Relaxed point defects in Ca4Ni3C3N2 (C2/m)

Each is one defect in a periodic cell, named by the atoms that it adds and removes. Nearby atoms may have rearranged, and its site needn't be the most stable one. Unless it was free, the lattice is the bulk crystal's, which may come from another functional.

One interstitial S atom (C18Ca24N12Ni18S, net moment 1.9 μB), relaxed in r2SCAN with the lattice free:
73
Lattice="-2.1478 5.6931 -9.2065 4.2394 0.188 18.55 6.1947 -0.2444 -18.5675" pbc="T T T"
Ca 3.74 5.341 -23.889
N 4.04 3.534 -22.11
Ni 6.167 3.557 -18.538
Ca 3.216 3.552 -17.284
Ni 5.261 1.613 -17.087
Ni 5.222 5.502 -16.99
C 4.209 1.191 -15.768
Ca 1.147 5.425 -15.067
Ca 5.688 3.559 -14.701
S 2.859 3.438 -14.628
N 6.136 1.73 -12.872
N 0.507 4.845 -12.869
N 6.122 5.51 -12.843
C 5.12 1.75 -12.125
Ca 2.741 3.878 -12.131
Ca 6.314 -0.157 -10.876
Ca 6.328 3.724 -10.912
Ni 4.005 1.751 -10.78
C 3.059 1.75 -9.233
C 3.027 5.624 -9.236
Ni 3.043 3.685 -9.146
Ca 5.286 5.503 -8.068
Ca 5.296 1.789 -8.043
Ni 2.133 1.677 -7.681
Ni 7.376 3.66 -7.729
Ni 2.091 5.563 -7.683
Ca -0.154 3.645 -7.641
C 6.33 0.18 -6.422
C 6.282 3.633 -6.365
C 1.01 1.723 -6.341
C 0.984 5.598 -6.325
Ca 3.107 3.628 -5.921
N 5.654 0.755 -5.559
N -0.048 5.683 -5.594
Ca 7.996 1.794 -5.356
N 5.496 3.561 -5.414
N 2.706 2.759 -3.763
Ca 0.268 3.863 -3.812
Ca 5.086 2.001 -3.555
C 7.268 0.008 -2.894
C 2.007 2.205 -2.883
C 7.222 3.812 -2.855
Ni 0.911 1.889 -1.57
Ca 8.435 1.94 -1.581
Ni 6.163 0.127 -1.542
Ni 6.086 3.844 -1.519
Ni 0.892 5.695 -1.499
Ca 2.899 0.106 -1.164
Ca 2.968 3.849 -1.162
C 0.031 1.865 -0.018
Ni 5.164 1.874 0.036
C 5.189 3.783 0.066
C -0.016 5.715 0.057
Ni 5.168 5.699 0.07
Ni 4.178 3.742 1.583
Ca 1.929 1.842 1.69
Ca 1.912 5.676 1.738
C 3.102 3.764 2.974
Ca 5.387 1.707 3.324
N 7.787 0.732 3.608
N 2.056 3.836 3.684
Ca 2.412 2.029 5.438
N 4.821 0.772 5.451
Ca 7.215 0.103 5.795
C 4.121 0.275 6.363
C 4.139 4.281 6.484
Ni 3.057 3.834 7.779
Ca 5.042 1.919 8.133
Ni 2.124 1.954 9.257
C 2.103 3.879 9.296
Ni 2.118 5.812 9.265
N 4.211 2.011 12.929
Ca 4.53 0.189 14.7
